Relaxed structures: I41/amd Sn(101) on Fm-3m HfB12(111)

6 cells of Sn(101) on 5 of HfB12(111), with [1-3-1] along [1-21]; the film is strained by +4.7% and −3.7% in the plane and +0.2% along its normal. The learned potential PET-MAD placed the film on the substrate, for up to three pairs of terminations. DFT then relaxed up to 6 Å on each side of the interface, with the rest of the substrate held and the rest of the film rigid, and the same atoms of each slab alone.

The interface (B180Hf15Sn60), relaxed in r2SCAN+rVV10:
255
Lattice="0 9.0185 0 -13.0171 -4.5093 0 0 0 38.4" pbc="T T F"
B -11.215 -2.543 6.616
B -9.612 -2.54 6.614
B -13.013 0.581 6.614
B -7.806 0.581 6.614
B -2.599 0.581 6.614
B -12.216 1.969 6.614
B -8.611 1.966 6.616
B -7.009 1.969 6.614
B -3.404 1.966 6.616
B -1.802 1.969 6.614
B -10.41 5.09 6.614
B -5.203 5.09 6.614
B -6.008 6.475 6.616
B -4.405 6.478 6.614
B -0.801 6.475 6.616
Hf -10.42 0.007 7.502
Hf -5.213 0.007 7.502
Hf -0.007 0.007 7.502
Hf -7.817 4.516 7.502
Hf -2.61 4.516 7.502
B -12.149 -2.001 7.864
B -8.678 -2.003 7.866
B -6.942 -2.001 7.864
B -7.809 -0.497 7.864
B -2.602 -0.497 7.864
B -11.282 2.506 7.866
B -9.546 2.508 7.864
B -6.075 2.506 7.866
B -4.339 2.508 7.864
B -0.868 2.506 7.866
B -10.412 4.012 7.864
B -5.205 4.012 7.864
B 0.001 4.012 7.864
B -3.472 7.016 7.866
B -1.735 7.017 7.864
B -12.138 -3.031 9.33
B -11.254 -1.502 9.332
B -9.576 -1.501 9.333
B -6.047 -1.502 9.332
B -4.369 -1.501 9.333
B -12.134 0.025 9.333
B -8.695 0.025 9.331
B -6.928 0.025 9.333
B -3.488 0.025 9.331
B -1.721 0.025 9.333
B -11.295 1.479 9.332
B -9.535 1.478 9.33
B -6.088 1.479 9.332
B -4.328 1.478 9.33
B -0.882 1.479 9.332
B -12.179 3.008 9.333
B -8.65 3.007 9.332
B -6.972 3.008 9.333
B -3.443 3.007 9.332
B -1.765 3.008 9.333
B -11.299 4.534 9.331
B -9.531 4.534 9.333
B -6.092 4.534 9.331
B -4.324 4.534 9.333
B -0.885 4.534 9.331
B -8.692 5.988 9.332
B -6.931 5.987 9.33
B -3.485 5.988 9.332
B -1.724 5.987 9.33
B -0.84 7.517 9.332
B -7.81 -2.523 10.778
B -12.133 -0.992 10.78
B -8.693 -0.992 10.779
B -6.926 -0.992 10.78
B -3.487 -0.992 10.779
B -10.413 1.986 10.778
B -5.206 1.986 10.778
B 0.001 1.986 10.778
B -11.297 3.517 10.779
B -9.53 3.517 10.78
B -6.09 3.517 10.779
B -4.323 3.517 10.78
B -0.883 3.517 10.779
B -2.603 6.496 10.778
B -1.72 8.026 10.78
Hf -10.414 -3.006 11.455
Hf -7.81 1.503 11.455
Hf -2.603 1.503 11.455
Hf -5.207 6.012 11.455
Hf 0 6.012 11.455
B -11.298 -0.51 12.137
B -9.53 -0.51 12.137
B -6.091 -0.51 12.137
B -4.323 -0.51 12.137
B -10.414 1.021 12.137
B -5.207 1.021 12.137
B 0 1.021 12.137
B -12.133 3.999 12.137
B -8.694 3.999 12.137
B -6.926 3.999 12.137
B -3.487 3.999 12.137
B -1.719 3.999 12.137
B -7.81 5.53 12.137
B -2.603 5.53 12.137
B -0.884 8.508 12.137
B -12.133 -2.978 13.581
B -8.694 -2.978 13.581
B -11.298 -1.531 13.581
B -9.53 -1.531 13.581
B -6.091 -1.531 13.581
B -12.182 0 13.581
B -8.646 0 13.581
B -6.975 0 13.581
B -3.439 0 13.581
B -1.768 0 13.581
B -11.298 1.531 13.581
B -9.53 1.531 13.581
B -6.091 1.531 13.581
B -4.323 1.531 13.581
B -0.884 1.531 13.581
B -12.133 2.978 13.581
B -8.694 2.978 13.581
B -6.926 2.978 13.581
B -3.487 2.978 13.581
B -1.719 2.978 13.581
B -11.249 4.509 13.581
B -9.578 4.509 13.581
B -6.042 4.509 13.581
B -4.372 4.509 13.581
B -0.835 4.509 13.581
B -6.926 6.04 13.581
B -3.487 6.041 13.581
B -1.719 6.041 13.581
B -4.323 7.487 13.581
B -0.884 7.487 13.581
B -10.336 -1.052 15.036
B -5.232 -1.032 15.018
B -11.285 0.454 15.02
B -9.515 0.501 15.017
B -6.056 0.522 15.017
B -4.292 0.452 15.023
B -12.988 3.548 15.008
B -7.79 3.46 15.023
B -2.657 3.505 15.024
B -6.981 5.032 15.017
B -1.724 5.024 15.038
B -3.486 5.056 15.025
B -12.165 -3.884 15.056
B -0.903 0.567 15.051
B -8.774 4.927 15.063
Hf -13.011 -1.403 15.674
Hf -10.352 2.823 15.793
Hf -7.75 -1.416 15.851
Hf -5.217 2.994 15.948
Hf -2.668 7.442 15.852
B -12.961 2.502 16.309
B -6.069 5.461 16.348
B -10.201 -2.031 16.411
B -3.446 0.909 16.389
B -12.115 0.969 16.368
B -8.648 0.967 16.366
B -6.896 0.973 16.388
B -7.787 2.493 16.384
B -2.737 2.512 16.38
B -4.312 5.545 16.391
B -0.879 5.548 16.412
B -5.257 7.018 16.372
B -11.413 -3.259 16.484
B -1.672 1.154 16.451
B -9.709 5.28 16.475
B -11.187 4.459 17.637
B -11.311 -1.639 17.719
B -1.713 -0.099 17.731
B -1.661 2.853 17.696
B -12.062 2.978 17.727
B -0.852 4.362 17.729
B -0.864 7.437 17.728
B -12.116 -0.114 17.79
B -3.476 -0.089 17.842
B -11.238 1.455 17.838
B -9.522 1.504 17.798
B -4.322 1.491 17.836
B -6.102 4.475 17.811
B -4.328 4.475 17.846
B -8.665 6.003 17.757
B -6.97 6.006 17.784
B -4.319 7.454 17.822
B -9.493 -1.477 17.898
B -6.103 -1.518 17.855
B -8.644 -0.017 17.863
B -6.928 -0.027 17.869
B -6.028 1.508 17.851
B -8.648 3.004 17.873
B -6.915 3.015 17.853
B -3.499 2.997 17.896
B -1.751 5.902 17.937
B -3.435 5.963 17.904
B -0.851 1.371 18.023
B -9.47 4.446 17.995
B -12.18 -3.094 18.056
Sn -5.27 5.83 19.638
Sn -5.188 -0.036 19.74
Sn -10.469 0.062 19.71
Sn -7.807 1.706 19.682
Sn -2.155 0.635 19.925
Sn -11.042 3.51 19.857
Sn -8.933 -2.812 20.045
Sn -0.722 4.147 20.041
Sn -1.013 7.011 20.129
Sn -3.495 3.238 20.308
Sn -11.94 -2.714 20.475
Sn -7.15 4.061 21.552
Sn -7.598 -1.049 22.269
Sn -3.264 6.16 22.281
Sn -11.835 0.448 22.69
Sn -0.864 1.205 22.802
Sn -5.015 2.22 22.808
Sn -9.732 4.17 22.942
Sn -10.148 -1.894 23.55
Sn -3.404 -0.171 23.571
Sn -7.921 1.622 23.643
Sn -12.407 3.209 23.592
Sn -1.518 4.096 23.631
Sn -5.917 5.835 23.605
Sn -12.497 -2.899 25.444
Sn -5.988 -0.644 25.444
Sn -10.327 0.859 25.444
Sn -3.818 3.113 25.444
Sn -8.158 4.616 25.444
Sn -1.649 6.871 25.444
Sn -8.743 -1.574 26.375
Sn -2.234 0.681 26.375
Sn -6.573 2.184 26.375
Sn -10.912 3.687 26.375
Sn -0.065 4.438 26.375
Sn -4.404 5.941 26.375
Sn -10.958 -2.449 28.242
Sn -4.45 -0.194 28.242
Sn -8.789 1.309 28.242
Sn -2.28 3.563 28.242
Sn -6.619 5.066 28.242
Sn -0.111 7.321 28.242
Sn -7.213 -1.132 29.2
Sn -11.552 0.371 29.2
Sn -0.704 1.122 29.2
Sn -5.043 2.626 29.2
Sn -9.382 4.129 29.2
Sn -2.874 6.383 29.2
Sn -9.597 -1.995 30.996
Sn -3.089 0.26 30.996
Sn -7.428 1.763 30.996
Sn -11.767 3.266 30.996
Sn -0.919 4.018 30.996
Sn -5.258 5.521 30.996
Sn -12.291 -2.898 31.862
Sn -5.782 -0.643 31.862
Sn -10.121 0.86 31.862
Sn -3.613 3.115 31.862
Sn -7.952 4.618 31.862
Sn -1.443 6.872 31.862

The strained slab of I41/amd Sn(101) alone (Sn60), relaxed in r2SCAN+rVV10:
60
Lattice="0 9.0185 0 -13.0171 -4.5093 0 0 0 25.6" pbc="T T F"
Sn -10.996 3.806 6.778
Sn -13.004 0.105 6.907
Sn -2.176 0.803 6.881
Sn -4.487 5.941 6.923
Sn -9.001 -1.68 7.447
Sn -6.876 2.01 7.505
Sn -4.828 -0.242 7.735
Sn -9.717 1.253 7.701
Sn -11.813 -2.498 7.792
Sn -2.691 3.635 7.755
Sn -7.134 4.987 7.799
Sn -0.627 7.417 7.852
Sn -9.594 4.153 9.545
Sn -3.009 6.428 9.576
Sn -7.152 -0.992 9.706
Sn -11.765 0.389 9.743
Sn -0.925 1.148 9.718
Sn -4.926 2.741 9.664
Sn -10.071 -2.033 10.459
Sn -3.641 0.171 10.549
Sn -7.96 1.79 10.479
Sn -5.788 5.46 10.502
Sn -12.291 3.228 10.577
Sn -1.48 3.975 10.569
Sn -12.346 -2.906 12.444
Sn -5.837 -0.651 12.444
Sn -10.176 0.852 12.444
Sn -3.668 3.107 12.444
Sn -8.007 4.61 12.444
Sn -1.498 6.864 12.444
Sn -8.592 -1.581 13.374
Sn -12.931 -0.078 13.374
Sn -2.084 0.674 13.374
Sn -6.423 2.177 13.374
Sn -10.762 3.68 13.374
Sn -4.253 5.935 13.374
Sn -10.808 -2.456 15.242
Sn -4.299 -0.201 15.242
Sn -8.638 1.302 15.242
Sn -12.977 2.805 15.242
Sn -2.13 3.557 15.242
Sn -6.469 5.06 15.242
Sn -7.062 -1.139 16.2
Sn -11.401 0.364 16.2
Sn -0.554 1.116 16.2
Sn -4.893 2.619 16.2
Sn -9.232 4.122 16.2
Sn -2.723 6.377 16.2
Sn -9.447 -2.001 17.995
Sn -2.938 0.253 17.995
Sn -7.277 1.756 17.995
Sn -11.616 3.259 17.995
Sn -0.769 4.011 17.995
Sn -5.108 5.514 17.995
Sn -12.14 -2.904 18.862
Sn -5.631 -0.65 18.862
Sn -9.97 0.853 18.862
Sn -3.462 3.108 18.862
Sn -7.801 4.611 18.862
Sn -1.292 6.866 18.862

The interface (B180Hf15Sn60), relaxed in r2SCAN+rVV10:
255
Lattice="0 9.0185 0 -13.0171 -4.5093 0 0 0 38.4" pbc="T T F"
B -12.498 -3.232 6.6
B -9.041 -0.221 6.589
B -3.834 -0.221 6.589
B -9.895 1.277 6.6
B -4.688 1.277 6.6
B -11.644 4.288 6.589
B -6.437 4.288 6.589
B -1.231 4.288 6.589
B -7.291 5.786 6.6
B -2.084 5.786 6.6
B -9.828 -1.72 6.914
B -11.599 1.313 6.889
B -6.392 1.313 6.889
B -1.185 1.313 6.889
B -12.431 2.789 6.914
B -7.225 2.789 6.914
B -2.018 2.789 6.914
B -8.996 5.823 6.889
B -3.789 5.823 6.889
B -4.621 7.298 6.914
B -11.573 -1.841 6.975
B -6.367 -1.841 6.975
B -12.574 -0.118 6.953
B -7.367 -0.118 6.953
B -2.161 -0.118 6.953
B -8.97 2.669 6.975
B -3.763 2.669 6.975
B -9.971 4.391 6.953
B -4.764 4.391 6.953
B -1.16 7.178 6.975
B -12.982 -2.544 8.217
B -7.775 -2.544 8.217
B -8.68 -0.929 8.222
B -3.473 -0.929 8.222
B -10.379 1.965 8.217
B -5.172 1.965 8.217
B -11.284 3.58 8.222
B -6.077 3.58 8.222
B -0.87 3.58 8.222
B -2.569 6.474 8.217
B -12.164 -1.02 8.357
B -6.957 -1.02 8.357
B -9.561 3.489 8.357
B -4.354 3.489 8.357
B -1.751 7.998 8.357
Hf -10.422 -3.016 9.118
Hf -7.819 1.493 9.118
Hf -2.612 1.493 9.118
Hf -5.215 6.002 9.118
Hf -0.009 6.002 9.118
B -9.521 -0.494 9.637
B -4.314 -0.494 9.637
B -10.413 1.025 9.635
B -5.206 1.025 9.635
B 0 1.025 9.635
B -12.125 4.015 9.637
B -6.918 4.015 9.637
B -1.711 4.015 9.637
B -7.81 5.534 9.635
B -2.603 5.534 9.635
B -11.289 -0.512 9.675
B -6.082 -0.512 9.675
B -8.685 3.997 9.675
B -3.478 3.997 9.675
B -0.875 8.507 9.675
B -12.133 -2.978 11.101
B -8.694 -2.978 11.101
B -11.298 -1.531 11.101
B -9.53 -1.531 11.101
B -6.091 -1.531 11.101
B -12.182 0 11.101
B -8.646 0 11.101
B -6.975 0 11.101
B -3.439 0 11.101
B -1.768 0 11.101
B -11.298 1.531 11.101
B -9.53 1.531 11.101
B -6.091 1.531 11.101
B -4.323 1.531 11.101
B -0.884 1.531 11.101
B -12.133 2.978 11.101
B -8.694 2.978 11.101
B -6.926 2.978 11.101
B -3.487 2.978 11.101
B -1.719 2.978 11.101
B -11.249 4.509 11.101
B -9.578 4.509 11.101
B -6.042 4.509 11.101
B -4.372 4.509 11.101
B -0.835 4.509 11.101
B -6.926 6.04 11.101
B -3.487 6.041 11.101
B -1.719 6.041 11.101
B -4.323 7.487 11.101
B -0.884 7.487 11.101
B -12.133 -3.999 12.544
B -10.414 -1.021 12.544
B -5.207 -1.021 12.544
B -11.298 0.51 12.544
B -9.53 0.51 12.544
B -6.091 0.51 12.544
B -4.323 0.51 12.544
B -0.884 0.51 12.544
B -7.81 3.488 12.544
B -2.603 3.488 12.544
B -8.694 5.02 12.544
B -6.926 5.02 12.544
B -3.487 5.02 12.544
B -1.719 5.02 12.544
B 0 7.998 12.544
Hf -7.81 -1.503 13.226
Hf -10.414 3.006 13.226
Hf -5.207 3.006 13.226
Hf 0 3.006 13.226
Hf -2.603 7.515 13.226
B -11.291 -3.531 13.901
B -10.418 -1.993 13.892
B -12.126 0.99 13.914
B -8.693 0.99 13.908
B -6.922 0.989 13.911
B -3.49 1.002 13.903
B -1.722 0.985 13.905
B -7.81 2.518 13.904
B -2.589 2.525 13.904
B -9.522 5.498 13.901
B -6.095 5.505 13.907
B -4.321 5.511 13.905
B -0.884 5.495 13.914
B -5.213 7.035 13.915
B 0 7.03 13.902
B -12.19 -3.009 15.318
B -9.514 -1.489 15.31
B -8.68 -0.039 15.348
B -3.485 -0.032 15.335
B -6.029 1.499 15.349
B -0.841 1.514 15.344
B -12.128 3.026 15.338
B -3.496 3.043 15.328
B -9.527 4.47 15.34
B -6.099 4.463 15.32
B -4.333 4.498 15.347
B -8.638 5.994 15.349
B -11.282 -1.495 15.36
B -6.09 -1.469 15.376
B -4.325 -1.48 15.368
B -12.131 -0.039 15.356
B -6.92 -0.014 15.38
B -1.722 -0.014 15.364
B -11.243 1.488 15.372
B -9.569 1.487 15.372
B -4.356 1.5 15.369
B -8.694 3.013 15.356
B -6.931 3.01 15.362
B -1.729 3.04 15.379
B -11.301 4.482 15.364
B -0.879 4.491 15.384
B -6.954 6.005 15.393
B -3.443 6.013 15.364
B -1.766 6.019 15.353
B -0.876 7.544 15.357
B -11.326 -2.567 16.794
B -9.562 -2.489 16.761
B -2.648 0.508 16.816
B -12.117 2.035 16.818
B -8.688 2.016 16.844
B -6.909 1.959 16.843
B -1.697 1.997 16.834
B -3.468 2.071 16.806
B -10.379 4.967 16.816
B -5.279 5.008 16.782
B -0.87 6.509 16.812
B -12.975 0.476 16.855
B -7.83 0.452 16.852
B -4.327 6.494 16.858
B -6.104 6.581 16.877
Hf -10.382 -0.028 17.24
Hf -5.199 0.01 17.239
Hf -7.821 4.529 17.236
Hf -2.62 4.504 17.266
Hf 0 9.014 17.254
B -2.684 -0.51 18.124
B -5.959 2.411 18.142
B -4.263 2.73 18.125
B -5.365 4.031 18.112
B -1.664 7.132 18.141
B -12.178 -2.102 18.163
B -8.793 -2.057 18.164
B -7.063 -2.04 18.248
B -12.92 -0.54 18.2
B -7.979 -0.546 18.218
B -9.596 2.47 18.202
B -0.869 2.522 18.219
B -11.332 2.664 18.16
B -10.303 4.033 18.22
B -3.356 6.918 18.164
Sn -10.307 -2.775 19.764
Sn -12.971 2.937 19.937
Sn -9.161 0.752 20.008
Sn -2.732 2.968 20.005
Sn -6.265 5.071 19.965
Sn -3.636 -0.308 20.197
Sn -12.034 0.182 20.212
Sn -5.682 1.808 20.338
Sn -2.633 5.925 20.343
Sn -8.916 3.7 20.401
Sn -0.233 1.31 20.545
Sn -6.707 -1.072 20.563
Sn -9.102 -2.091 22.445
Sn -11.127 3.128 22.616
Sn -4.75 5.404 22.679
Sn -0.202 3.889 22.827
Sn -2.437 0.161 22.88
Sn -6.853 1.724 23.043
Sn -9.532 0.664 23.545
Sn -2.974 3.041 23.481
Sn -11.625 -3.096 23.697
Sn -5.127 -0.788 23.671
Sn -7.428 4.661 23.667
Sn -0.783 6.754 23.655
Sn -7.48 -1.622 25.511
Sn -11.82 -0.119 25.511
Sn -0.972 0.633 25.511
Sn -5.311 2.136 25.511
Sn -9.65 3.639 25.511
Sn -3.142 5.894 25.511
Sn -10.235 -2.551 26.441
Sn -3.727 -0.297 26.441
Sn -8.066 1.206 26.441
Sn -12.405 2.709 26.441
Sn -1.557 3.461 26.441
Sn -5.896 4.964 26.441
Sn -12.451 -3.426 28.308
Sn -5.942 -1.172 28.308
Sn -10.281 0.331 28.308
Sn -3.773 2.586 28.308
Sn -8.112 4.089 28.308
Sn -1.603 6.344 28.308
Sn -8.705 -2.11 29.267
Sn -2.197 0.145 29.267
Sn -6.536 1.648 29.267
Sn -10.875 3.151 29.267
Sn -0.027 3.903 29.267
Sn -4.366 5.406 29.267
Sn -11.09 -2.972 31.062
Sn -4.581 -0.717 31.062
Sn -8.92 0.786 31.062
Sn -2.412 3.04 31.062
Sn -6.751 4.543 31.062
Sn -0.242 6.798 31.062
Sn -7.275 -1.62 31.929
Sn -11.614 -0.117 31.929
Sn -0.766 0.634 31.929
Sn -5.105 2.137 31.929
Sn -9.444 3.64 31.929
Sn -2.936 5.895 31.929
